Computed properties of CsGaSbH (P3m1)

This crystal was built from NaGaSbH (P3m1; itself a constructed crystal) by replacing Na by Cs.

How was it computed?
We optimised the atoms and lattice with plane-wave r2SCAN in VASP, keeping the symmetry. We then ran the hybrid HSE06 (VASP) and PBEsol+SOC (VASP) on the result. For comparison we relaxed it with PBEsol (Quantum ESPRESSO).

Computing times, on virtual CPUs of a shared Intel Xeon server
Method | k-points | One run
r2SCAN (VASP) | 8×8×6 | not given
PBEsol (Quantum ESPRESSO) | 8×8×6 | 3.1 min on 1 CPU
PBEsol+SOC (VASP) | 8×8×6 | not given
r2SCAN+D3(BJ) (GPAW) | 8×8×6 | not given
TASK (VASP) | 8×8×6 | not given
DD-RSH-CAM (VASP) | 5×5×3 | not given
HSE06 (VASP) | 5×5×3 | not given
One run is the wall time to compute the 4-atom cell from scratch, at fixed geometry with those k-points, plus any analysis of its bands, orbitals and charges, which differs between methods. One run of DD-RSH-CAM (VASP) leaves out the run for its permittivity.

What does the calculation predict?
Property | Method and value
Band gap (eV) | r2SCAN gives 0.92, HSE06 gives 1.25, PBEsol gives 0.66, PBEsol+SOC gives 0.34
Formation energy (eV/atom) | r2SCAN gives −0.427, PBEsol gives −0.348
Volume per atom (Å³) | r2SCAN gives 28.58, PBEsol gives 27.29
Bulk modulus (GPa) | PBEsol gives 28
Harmonic-mean electron mass (m_e) | r2SCAN gives 0.072, PBEsol gives 0.057
Harmonic-mean hole mass (m_e) | PBEsol gives 0.10
Shear modulus (GPa) | PBEsol gives 17

In r2SCAN the gap is direct; the valence edge is mainly Sb p and Ga p; the conduction edge is mainly Ga s and Sb s. Local-orbital vdW-DF2 in the program SIESTA disagrees on the volume per atom, giving 31.66 Å³.

What is known of its stability?
At 0 K, r2SCAN finds no imaginary vibration at the zone centre.

Where are the atoms?
The crystal is trigonal (P3m1). Its primitive cell in extended XYZ format, in Å:
4
Lattice="4.4419 0 0 -2.221 3.8468 0 0 0 6.6913" pbc="T T T"
H 0 2.565 1.123
Cs 0 0 6.607
Ga 0 2.565 2.747
Sb 2.221 1.282 3.613

Cs has 3 H at 2.83 Å; Ga has 1 H at 1.62 and 3 Sb at 2.71 Å.